Relaxed structures from a DFT study of SiH2(NEt2)2 adsorbed on Ru(0001), with a full layer of H in fcc hollows

They can include metastable forms and reference structures, such as a clean host or a free molecule. Learned potentials proposed many of the starting structures, and made any amorphous part.

A slab (C8H47N2Ru100Si), relaxed in rev-vdW-DF2 with the first 50 atoms held:
158
Lattice="13.5565 0 0 -6.7782 11.7403 0 0 0 31.1643" pbc="T T F"
Ru 0 1.565 5.027
Ru 2.711 1.565 5.027
Ru 5.423 1.565 5.027
Ru 8.134 1.565 5.027
Ru 10.845 1.565 5.027
Ru -1.356 3.914 5.027
Ru 1.356 3.914 5.027
Ru 4.066 3.914 5.027
Ru 6.778 3.914 5.027
Ru 9.49 3.914 5.027
Ru -2.711 6.262 5.027
Ru 0 6.262 5.027
Ru 2.711 6.262 5.027
Ru 5.423 6.262 5.027
Ru 8.134 6.262 5.027
Ru -4.066 8.609 5.027
Ru -1.356 8.609 5.027
Ru 1.356 8.609 5.027
Ru 4.066 8.609 5.027
Ru 6.778 8.609 5.027
Ru -5.423 10.958 5.027
Ru -2.711 10.958 5.027
Ru 0 10.958 5.027
Ru 2.711 10.958 5.027
Ru 5.423 10.958 5.027
Ru 1.356 0.783 7.164
Ru 4.066 0.783 7.164
Ru 6.778 0.783 7.164
Ru 9.49 0.783 7.164
Ru 12.2 0.783 7.164
Ru 0 3.131 7.164
Ru 2.711 3.131 7.164
Ru 5.423 3.131 7.164
Ru 8.134 3.131 7.164
Ru 10.845 3.131 7.164
Ru -1.356 5.479 7.164
Ru 1.356 5.479 7.164
Ru 4.066 5.479 7.164
Ru 6.778 5.479 7.164
Ru 9.49 5.479 7.164
Ru -2.711 7.827 7.164
Ru 0 7.827 7.164
Ru 2.711 7.827 7.164
Ru 5.423 7.827 7.164
Ru 8.134 7.827 7.164
Ru -4.066 10.175 7.164
Ru -1.356 10.175 7.164
Ru 1.356 10.175 7.164
Ru 4.066 10.175 7.164
Ru 6.778 10.175 7.164
Ru 0.011 1.559 9.295
Ru 2.71 1.567 9.275
Ru 5.425 1.565 9.278
Ru 8.142 1.569 9.279
Ru 10.839 1.56 9.296
Ru -1.353 3.927 9.289
Ru 1.362 3.911 9.29
Ru 4.068 3.908 9.275
Ru 6.782 3.908 9.275
Ru 9.491 3.909 9.29
Ru -2.706 6.25 9.284
Ru -0.001 6.25 9.284
Ru 2.713 6.261 9.276
Ru 5.424 6.262 9.278
Ru 8.139 6.261 9.274
Ru -4.065 8.606 9.278
Ru -1.354 8.608 9.279
Ru 1.36 8.606 9.277
Ru 4.07 8.608 9.276
Ru 6.78 8.609 9.276
Ru -5.417 10.955 9.277
Ru -2.708 10.954 9.28
Ru 0.002 10.953 9.28
Ru 2.712 10.955 9.277
Ru 5.425 10.967 9.315
H -1.353 2.414 10.529
Ru 1.393 0.755 11.398
Ru 4.075 0.774 11.398
Ru 6.773 0.774 11.397
Ru 9.459 0.753 11.397
Ru 2.744 3.126 11.395
Ru 5.424 3.132 11.401
Ru 8.101 3.13 11.395
Ru -1.349 5.53 11.402
Ru 1.376 5.502 11.395
Ru 4.072 5.478 11.396
Ru 6.777 5.479 11.393
Ru 9.467 5.505 11.39
Ru -2.71 7.824 11.402
Ru 0.002 7.825 11.398
Ru 2.716 7.823 11.4
Ru 5.423 7.822 11.398
Ru 8.133 7.821 11.401
Ru -4.06 10.169 11.4
Ru -1.353 10.172 11.399
Ru 1.352 10.167 11.398
Ru 4.062 10.16 11.402
Ru 6.788 10.158 11.397
Ru 12.201 0.751 11.519
Ru 0.043 3.12 11.644
Ru 10.804 3.113 11.669
H 5.422 0.001 12.448
H 1.53 2.25 12.44
H 9.293 2.238 12.442
H 4.087 2.352 12.447
H 6.758 2.352 12.448
H 2.712 4.689 12.446
H 5.424 4.7 12.443
H 8.136 4.69 12.448
H -2.734 4.795 12.394
H 0.034 4.809 12.422
H 4.068 7.04 12.446
H 6.775 7.042 12.446
H 1.37 7.058 12.448
H -5.413 9.373 12.443
H -2.713 9.387 12.446
H 0.003 9.387 12.445
H 2.708 9.377 12.449
H 5.413 9.396 12.44
H -6.693 11.692 12.412
H 3.991 11.677 12.431
H -1.355 7.068 12.464
H 9.481 7.053 12.454
H -4.05 11.719 12.457
H 1.337 11.717 12.452
H 0.279 3.043 13.321
H 10.504 3.016 13.329
Si -1.383 2.868 13.645
H 0.774 1.025 14.259
N 12.242 1.202 14.264
H 6.561 10.398 14.256
H 10.149 1.093 14.362
H 10.235 4.807 14.431
H 0.704 5.806 14.568
H -2.135 6.056 14.789
H 4.195 11.339 14.776
C -0.067 0.734 14.911
C 11.016 0.693 14.914
N -1.428 4.056 14.906
C -2.486 5.054 15.103
C 6.774 10.973 15.168
H 0.5 3.454 15.457
H -5.766 10.711 15.499
C 0.437 5.596 15.614
C -0.233 4.227 15.743
H 0.078 1.268 15.871
H 6.073 10.65 15.95
H -0.214 6.408 15.968
H 1.357 5.617 16.215
C 10.886 1.047 16.395
H 10.949 2.133 16.546
C 10.538 5.129 16.533
H 9.739 5.884 16.582
H 9.912 0.699 16.769
H -0.48 4.029 16.804
H 10.116 4.166 16.856
H 11.666 0.571 17.006
H -2.241 5.422 17.253

A slab (C8H47N2Ru100Si), relaxed in vdW-DF2 with the first 50 atoms held:
158
Lattice="13.9732 0 0 -6.9866 12.1011 0 0 0 32.1222" pbc="T T F"
Ru 0 1.613 5.181
Ru 2.795 1.613 5.181
Ru 5.589 1.613 5.181
Ru 8.384 1.613 5.181
Ru 11.178 1.613 5.181
Ru -1.398 4.034 5.181
Ru 1.398 4.034 5.181
Ru 4.191 4.034 5.181
Ru 6.986 4.034 5.181
Ru 9.782 4.034 5.181
Ru -2.795 6.455 5.181
Ru 0 6.455 5.181
Ru 2.795 6.455 5.181
Ru 5.589 6.455 5.181
Ru 8.384 6.455 5.181
Ru -4.191 8.874 5.181
Ru -1.398 8.874 5.181
Ru 1.398 8.874 5.181
Ru 4.191 8.874 5.181
Ru 6.986 8.874 5.181
Ru -5.589 11.295 5.181
Ru -2.795 11.295 5.181
Ru 0 11.295 5.181
Ru 2.795 11.295 5.181
Ru 5.589 11.295 5.181
Ru 1.398 0.807 7.384
Ru 4.191 0.807 7.384
Ru 6.986 0.807 7.384
Ru 9.782 0.807 7.384
Ru 12.575 0.807 7.384
Ru 0 3.227 7.384
Ru 2.795 3.227 7.384
Ru 5.589 3.227 7.384
Ru 8.384 3.227 7.384
Ru 11.178 3.227 7.384
Ru -1.398 5.647 7.384
Ru 1.398 5.647 7.384
Ru 4.191 5.647 7.384
Ru 6.986 5.647 7.384
Ru 9.782 5.647 7.384
Ru -2.795 8.068 7.384
Ru 0 8.068 7.384
Ru 2.795 8.068 7.384
Ru 5.589 8.068 7.384
Ru 8.384 8.068 7.384
Ru -4.191 10.487 7.384
Ru -1.398 10.487 7.384
Ru 1.398 10.487 7.384
Ru 4.191 10.487 7.384
Ru 6.986 10.487 7.384
Ru 0.011 1.611 9.571
Ru 2.795 1.616 9.562
Ru 5.592 1.611 9.564
Ru 8.391 1.618 9.567
Ru 11.169 1.619 9.573
Ru -1.396 4.042 9.573
Ru 1.4 4.024 9.589
Ru 4.193 4.028 9.561
Ru 6.991 4.027 9.562
Ru 9.787 4.023 9.577
Ru -2.79 6.441 9.568
Ru -0.002 6.445 9.569
Ru 2.798 6.455 9.558
Ru 5.589 6.456 9.561
Ru 8.388 6.455 9.559
Ru -4.189 8.871 9.564
Ru -1.395 8.873 9.564
Ru 1.401 8.872 9.563
Ru 4.196 8.87 9.561
Ru 6.988 8.871 9.561
Ru -5.582 11.291 9.564
Ru -2.792 11.29 9.566
Ru 0.002 11.29 9.566
Ru 2.794 11.291 9.565
Ru 5.592 11.3 9.592
H -1.419 2.58 10.969
Ru 1.431 0.775 11.744
Ru 9.755 0.767 11.745
Ru 2.831 3.225 11.747
Ru 8.342 3.23 11.742
Ru 4.195 5.648 11.746
Ru 6.986 5.648 11.743
Ru -1.386 5.714 11.741
Ru 1.425 5.675 11.743
Ru 9.748 5.677 11.734
Ru -1.395 10.485 11.748
Ru 1.398 10.487 11.749
Ru 6.991 10.475 11.746
Ru 4.196 0.797 11.75
Ru 6.982 0.798 11.752
Ru 12.569 0.765 11.792
Ru 5.593 3.227 11.753
Ru -2.793 8.063 11.754
Ru 0 8.061 11.75
Ru 2.796 8.059 11.752
Ru 5.589 8.065 11.751
Ru 8.384 8.055 11.752
Ru -4.189 10.485 11.753
Ru 4.192 10.473 11.753
Ru 0.03 3.202 12.005
Ru 11.156 3.198 12.158
H -2.819 4.932 12.703
H 0.044 4.943 12.722
H -6.931 12.073 12.741
H 5.588 -0.001 12.778
H 9.622 2.337 12.756
H 1.542 2.358 12.753
H 4.213 2.418 12.779
H 6.965 2.413 12.783
H 2.797 4.834 12.776
H 5.59 4.85 12.771
H 8.378 4.84 12.778
H -4.195 7.279 12.787
H -1.399 7.295 12.804
H 1.405 7.279 12.787
H 4.194 7.258 12.775
H 6.981 7.258 12.776
H -2.799 9.673 12.773
H 0.005 9.675 12.77
H 2.795 9.666 12.775
H 5.584 9.679 12.774
H 8.387 9.666 12.77
H 4.145 12.049 12.775
H -4.179 12.083 12.79
H 1.374 12.083 12.789
H 0.091 3.091 13.778
H 10.877 3.122 13.834
Si -1.459 2.986 14.236
H -3.114 5.412 14.632
H 6.582 10.892 14.757
H 0.682 1.123 14.858
N 12.574 1.381 14.969
H 10.475 1.333 15.115
H 1.107 5.345 15.058
N -1.505 4.281 15.403
H 4.261 11.904 15.441
C -0.13 0.823 15.525
C 11.33 0.879 15.622
C -2.575 5.297 15.57
C 6.873 11.392 15.681
H -2.112 6.269 15.773
H 0.111 6.514 15.929
H -6.086 11.074 15.932
C 0.613 5.547 16.01
H 0.165 3.474 16.416
H 9.83 4.049 16.432
C -0.379 4.42 16.368
H 0.087 1.272 16.506
H 6.21 11.052 16.478
C 10.382 4.959 16.679
H 1.38 5.629 16.785
H 9.662 5.776 16.782
C 11.233 1.165 17.136
H 11.312 2.234 17.341
H -0.787 4.588 17.372
H 10.268 0.815 17.512
H 10.867 4.814 17.648
H 12.015 0.651 17.697

A slab (C8H47N2Ru100Si), relaxed in rev-vdW-DF2 with the first 50 atoms held:
158
Lattice="13.5565 0 0 -6.7782 11.7403 0 0 0 31.1643" pbc="T T F"
Ru 0 1.565 5.027
Ru 2.711 1.565 5.027
Ru 5.423 1.565 5.027
Ru 8.134 1.565 5.027
Ru 10.845 1.565 5.027
Ru -1.356 3.914 5.027
Ru 1.356 3.914 5.027
Ru 4.066 3.914 5.027
Ru 6.778 3.914 5.027
Ru 9.49 3.914 5.027
Ru -2.711 6.262 5.027
Ru 0 6.262 5.027
Ru 2.711 6.262 5.027
Ru 5.423 6.262 5.027
Ru 8.134 6.262 5.027
Ru -4.066 8.609 5.027
Ru -1.356 8.609 5.027
Ru 1.356 8.609 5.027
Ru 4.066 8.609 5.027
Ru 6.778 8.609 5.027
Ru -5.423 10.958 5.027
Ru -2.711 10.958 5.027
Ru 0 10.958 5.027
Ru 2.711 10.958 5.027
Ru 5.423 10.958 5.027
Ru 1.356 0.783 7.164
Ru 4.066 0.783 7.164
Ru 6.778 0.783 7.164
Ru 9.49 0.783 7.164
Ru 12.2 0.783 7.164
Ru 0 3.131 7.164
Ru 2.711 3.131 7.164
Ru 5.423 3.131 7.164
Ru 8.134 3.131 7.164
Ru 10.845 3.131 7.164
Ru -1.356 5.479 7.164
Ru 1.356 5.479 7.164
Ru 4.066 5.479 7.164
Ru 6.778 5.479 7.164
Ru 9.49 5.479 7.164
Ru -2.711 7.827 7.164
Ru 0 7.827 7.164
Ru 2.711 7.827 7.164
Ru 5.423 7.827 7.164
Ru 8.134 7.827 7.164
Ru -4.066 10.175 7.164
Ru -1.356 10.175 7.164
Ru 1.356 10.175 7.164
Ru 4.066 10.175 7.164
Ru 6.778 10.175 7.164
Ru -0.004 1.561 9.298
Ru 2.716 1.565 9.271
Ru 5.425 1.566 9.278
Ru 8.149 1.558 9.291
Ru 10.851 1.554 9.29
Ru -1.351 3.91 9.28
Ru 1.357 3.911 9.276
Ru 4.069 3.911 9.282
Ru 6.783 3.91 9.284
Ru 9.489 3.916 9.274
Ru -2.711 6.261 9.283
Ru 0.003 6.259 9.278
Ru 2.714 6.263 9.277
Ru 5.427 6.257 9.274
Ru 8.136 6.26 9.279
Ru -4.065 8.608 9.279
Ru -1.356 8.61 9.283
Ru 1.364 8.61 9.279
Ru 4.068 8.616 9.291
Ru 6.772 8.616 9.283
Ru -5.427 10.957 9.282
Ru -2.709 10.956 9.278
Ru -0.002 10.956 9.271
Ru 2.733 10.953 9.298
Ru 5.414 10.959 9.306
Ru 1.385 0.788 11.392
Ru 4.07 0.787 11.399
Ru 6.764 0.79 11.392
Ru 9.495 0.786 11.386
Ru 0.008 3.147 11.402
Ru 2.712 3.129 11.4
Ru 5.422 3.13 11.401
Ru 8.129 3.133 11.402
Ru 10.843 3.147 11.389
Ru -1.36 5.488 11.398
Ru 1.359 5.478 11.398
Ru 4.069 5.477 11.398
Ru 6.776 5.477 11.402
Ru 9.488 5.486 11.402
Ru -2.711 7.826 11.403
Ru -0.008 7.826 11.4
Ru 2.692 7.8 11.395
Ru 5.438 7.793 11.392
Ru 8.135 7.826 11.403
Ru -4.066 10.173 11.397
Ru -1.358 10.175 11.402
Ru 1.335 10.169 11.383
Ru 6.813 10.159 11.4
Ru 12.178 0.821 11.553
Ru 4.031 10.171 11.675
H 2.731 0.007 12.435
H 5.423 0.006 12.449
H 8.133 0.013 12.393
H 9.508 2.347 12.44
H 4.063 2.35 12.447
H 0.017 4.707 12.444
H 2.714 4.694 12.443
H 5.418 4.695 12.446
H 8.13 4.692 12.448
H 10.829 4.707 12.442
H 1.348 7.021 12.449
H 4.066 7.054 12.45
H 2.512 9.282 12.443
H 5.525 9.292 12.4
H -2.713 9.4 12.447
H -0.017 9.398 12.447
H -6.649 11.72 12.399
H 1.338 2.337 12.456
H 6.782 2.345 12.451
H -1.348 2.625 12.463
H -1.356 7.046 12.452
H 6.786 7.033 12.454
H 9.481 7.043 12.451
H -5.403 9.376 12.451
H 12.138 1.068 13.307
H 3.856 9.88 13.343
Si 4.672 11.366 13.61
H 9.548 1.069 13.958
H 1.743 10.74 14.096
H -5.06 10.931 14.286
N 9.967 0.424 14.664
H 5.118 8.825 14.701
H 6.862 8.992 14.776
N 5.778 10.811 14.824
H -0.046 0.935 14.858
H 11.857 2.552 14.862
H 10.201 3.192 14.871
C 2.077 11.214 15.03
C 5.921 9.397 15.194
C -5.325 11.21 15.314
H 8.02 0.096 15.392
C -6.764 11.715 15.396
C 10.935 2.616 15.455
H 2.135 0.274 15.63
H 3.216 9.473 15.663
C 10.388 1.252 15.846
C 2.451 10.158 16.049
H -5.144 10.343 15.964
H 1.555 9.559 16.266
H 11.125 0.664 16.41
H 11.164 3.184 16.368
H 13.33 0.199 16.456
H 9.498 1.378 16.483
C 5.883 9.137 16.7
H 5.949 8.054 16.887
H 2.807 10.586 16.997
H 4.956 9.508 17.158
H 6.728 9.613 17.218

A slab (C8H47N2Ru100Si), relaxed in vdW-DF2 with the first 50 atoms held:
158
Lattice="13.9732 0 0 -6.9866 12.1011 0 0 0 32.1222" pbc="T T F"
Ru 0 1.613 5.181
Ru 2.795 1.613 5.181
Ru 5.589 1.613 5.181
Ru 8.384 1.613 5.181
Ru 11.178 1.613 5.181
Ru -1.398 4.034 5.181
Ru 1.398 4.034 5.181
Ru 4.191 4.034 5.181
Ru 6.986 4.034 5.181
Ru 9.782 4.034 5.181
Ru -2.795 6.455 5.181
Ru 0 6.455 5.181
Ru 2.795 6.455 5.181
Ru 5.589 6.455 5.181
Ru 8.384 6.455 5.181
Ru -4.191 8.874 5.181
Ru -1.398 8.874 5.181
Ru 1.398 8.874 5.181
Ru 4.191 8.874 5.181
Ru 6.986 8.874 5.181
Ru -5.589 11.295 5.181
Ru -2.795 11.295 5.181
Ru 0 11.295 5.181
Ru 2.795 11.295 5.181
Ru 5.589 11.295 5.181
Ru 1.398 0.807 7.384
Ru 4.191 0.807 7.384
Ru 6.986 0.807 7.384
Ru 9.782 0.807 7.384
Ru 12.575 0.807 7.384
Ru 0 3.227 7.384
Ru 2.795 3.227 7.384
Ru 5.589 3.227 7.384
Ru 8.384 3.227 7.384
Ru 11.178 3.227 7.384
Ru -1.398 5.647 7.384
Ru 1.398 5.647 7.384
Ru 4.191 5.647 7.384
Ru 6.986 5.647 7.384
Ru 9.782 5.647 7.384
Ru -2.795 8.068 7.384
Ru 0 8.068 7.384
Ru 2.795 8.068 7.384
Ru 5.589 8.068 7.384
Ru 8.384 8.068 7.384
Ru -4.191 10.487 7.384
Ru -1.398 10.487 7.384
Ru 1.398 10.487 7.384
Ru 4.191 10.487 7.384
Ru 6.986 10.487 7.384
Ru -0.005 1.61 9.581
Ru 2.8 1.617 9.563
Ru 5.587 1.618 9.561
Ru 8.393 1.613 9.58
Ru 11.183 1.604 9.566
Ru -1.391 4.038 9.564
Ru 1.398 4.029 9.569
Ru 4.194 4.029 9.567
Ru 6.99 4.03 9.565
Ru 9.78 4.037 9.566
Ru -2.791 6.452 9.569
Ru 0 6.453 9.567
Ru 2.797 6.452 9.566
Ru 5.595 6.452 9.566
Ru 8.388 6.452 9.567
Ru -4.188 8.873 9.569
Ru -1.395 8.874 9.57
Ru 1.409 8.879 9.567
Ru 4.193 8.894 9.569
Ru 6.98 8.878 9.57
Ru -5.578 11.294 9.562
Ru -2.791 11.291 9.568
Ru -0.002 11.291 9.564
Ru 2.828 11.287 9.582
Ru 5.564 11.285 9.58
Ru 1.417 0.815 11.749
Ru 6.961 0.819 11.745
Ru 9.81 0.817 11.726
Ru 12.548 0.808 11.741
Ru 11.18 3.225 11.749
Ru 2.782 8.033 11.733
Ru 5.605 8.034 11.737
Ru 1.375 10.497 11.735
Ru 7.014 10.5 11.729
Ru 4.191 0.811 11.754
Ru -0.002 3.221 11.752
Ru 2.792 3.227 11.757
Ru 5.593 3.224 11.755
Ru 8.386 3.22 11.758
Ru -1.398 5.65 11.756
Ru 4.193 5.649 11.75
Ru 1.405 5.653 11.753
Ru 6.98 5.658 11.754
Ru 9.786 5.651 11.754
Ru -2.795 8.066 11.756
Ru -0.003 8.068 11.757
Ru 8.387 8.068 11.759
Ru -4.208 10.489 11.756
Ru -1.384 10.49 11.757
Ru 4.198 10.58 12.311
H 0.015 0.03 12.74
H 8.341 0.007 12.733
H 2.693 9.639 12.729
H 5.721 9.635 12.726
H 2.794 0.001 12.785
H 5.582 0.003 12.787
H 1.393 2.415 12.783
H 4.189 2.426 12.778
H 6.995 2.414 12.788
H 12.553 2.435 12.774
H 9.781 2.497 12.77
H -2.791 4.835 12.775
H 0.001 4.842 12.771
H 2.798 4.839 12.779
H 5.585 4.839 12.775
H 8.377 4.841 12.766
H -1.394 7.264 12.782
H 1.378 7.253 12.788
H 4.188 7.265 12.778
H 7.001 7.257 12.792
H 9.777 7.265 12.783
H -5.573 9.67 12.785
H -2.795 9.689 12.765
H 0 9.679 12.792
H 4.329 10.03 13.853
Si 3.992 11.765 14.392
H 10.293 0.968 14.546
H 1.645 10.968 14.633
H 2.505 8.858 14.761
H -0.389 2.24 14.947
H 6.198 10.076 15.052
H 7.309 11.423 15.079
H 8.258 1.387 15.4
N 2.353 10.879 15.372
N 5.286 11.904 15.545
C 6.453 10.981 15.604
H 6.956 0.217 15.652
C 2.377 9.391 15.701
C -0.338 1.919 15.988
C 7.832 0.681 16.113
H 0.608 1.393 16.135
H 1.385 9.135 16.088
H 11.511 1.641 16.222
H 4.46 9.102 16.265
C 12.418 1.048 16.356
C 1.864 11.72 16.548
H -0.325 2.81 16.622
C 3.466 8.987 16.695
H 3.333 7.934 16.95
H 9.723 0.073 17.021
H 7.495 1.24 16.988
H 7.667 9.829 16.969
C 6.888 10.592 17.031
H 1.407 11.046 17.276
H 12.464 0.782 17.42
H 3.419 9.566 17.62
H 6.055 10.185 17.609
H 7.3 11.44 17.58

A slab (H25Ru100), relaxed in vdW-DF2 with the first 50 atoms held:
125
Lattice="13.9732 0 0 -6.9866 12.1011 0 0 0 32.1222" pbc="T T F"
Ru 0 1.613 5.181
Ru 2.795 1.613 5.181
Ru 5.589 1.613 5.181
Ru 8.384 1.613 5.181
Ru 11.178 1.613 5.181
Ru -1.398 4.034 5.181
Ru 1.398 4.034 5.181
Ru 4.191 4.034 5.181
Ru 6.986 4.034 5.181
Ru 9.782 4.034 5.181
Ru -2.795 6.455 5.181
Ru 0 6.455 5.181
Ru 2.795 6.455 5.181
Ru 5.589 6.455 5.181
Ru 8.384 6.455 5.181
Ru -4.191 8.874 5.181
Ru -1.398 8.874 5.181
Ru 1.398 8.874 5.181
Ru 4.191 8.874 5.181
Ru 6.986 8.874 5.181
Ru -5.589 11.295 5.181
Ru -2.795 11.295 5.181
Ru 0 11.295 5.181
Ru 2.795 11.295 5.181
Ru 5.589 11.295 5.181
Ru 1.398 0.807 7.384
Ru 4.191 0.807 7.384
Ru 6.986 0.807 7.384
Ru 9.782 0.807 7.384
Ru 12.575 0.807 7.384
Ru 0 3.227 7.384
Ru 2.795 3.227 7.384
Ru 5.589 3.227 7.384
Ru 8.384 3.227 7.384
Ru 11.178 3.227 7.384
Ru -1.398 5.647 7.384
Ru 1.398 5.647 7.384
Ru 4.191 5.647 7.384
Ru 6.986 5.647 7.384
Ru 9.782 5.647 7.384
Ru -2.795 8.068 7.384
Ru 0 8.068 7.384
Ru 2.795 8.068 7.384
Ru 5.589 8.068 7.384
Ru 8.384 8.068 7.384
Ru -4.191 10.487 7.384
Ru -1.398 10.487 7.384
Ru 1.398 10.487 7.384
Ru 4.191 10.487 7.384
Ru 6.986 10.487 7.384
Ru 0.003 1.612 9.569
Ru 2.797 1.612 9.569
Ru 5.592 1.612 9.569
Ru 8.387 1.612 9.569
Ru 11.181 1.612 9.569
Ru -1.395 4.032 9.569
Ru 1.4 4.032 9.569
Ru 4.195 4.032 9.569
Ru 6.989 4.032 9.569
Ru 9.784 4.032 9.569
Ru -2.792 6.452 9.569
Ru 0.003 6.452 9.569
Ru 2.797 6.452 9.569
Ru 5.592 6.452 9.569
Ru 8.387 6.452 9.569
Ru -4.189 8.873 9.569
Ru -1.395 8.873 9.569
Ru 1.4 8.873 9.569
Ru 4.195 8.873 9.569
Ru 6.989 8.873 9.569
Ru -5.587 11.293 9.569
Ru -2.792 11.293 9.569
Ru 0.003 11.293 9.569
Ru 2.797 11.293 9.569
Ru 5.592 11.293 9.569
Ru 1.397 0.807 11.756
Ru 4.192 0.807 11.756
Ru 6.987 0.807 11.756
Ru 9.781 0.807 11.756
Ru 12.576 0.807 11.756
Ru 0 3.227 11.756
Ru 2.795 3.227 11.756
Ru 5.589 3.227 11.756
Ru 8.384 3.227 11.756
Ru 11.179 3.227 11.756
Ru -1.397 5.647 11.756
Ru 1.397 5.647 11.756
Ru 4.192 5.647 11.756
Ru 6.987 5.647 11.755
Ru 9.781 5.647 11.756
Ru -2.795 8.067 11.756
Ru 0 8.067 11.756
Ru 2.795 8.067 11.756
Ru 5.589 8.068 11.756
Ru 8.384 8.067 11.756
Ru -4.192 10.488 11.756
Ru -1.397 10.488 11.755
Ru 1.397 10.488 11.756
Ru 4.192 10.488 11.756
Ru 6.987 10.488 11.755
H -0.001 0.001 12.776
H 2.793 0.001 12.776
H 5.588 0.001 12.777
H 8.382 0.001 12.777
H 11.177 0.001 12.776
H -1.399 2.421 12.777
H 1.395 2.421 12.776
H 4.19 2.421 12.777
H 6.985 2.421 12.776
H 9.78 2.421 12.776
H -2.796 4.842 12.776
H -0.002 4.841 12.776
H 2.793 4.842 12.776
H 5.588 4.841 12.776
H 8.382 4.842 12.776
H -4.194 7.261 12.776
H -1.399 7.262 12.776
H 1.396 7.261 12.777
H 4.19 7.262 12.776
H 6.985 7.262 12.776
H -5.591 9.682 12.776
H -2.796 9.682 12.776
H -0.002 9.682 12.776
H 2.793 9.682 12.777
H 5.588 9.682 12.776
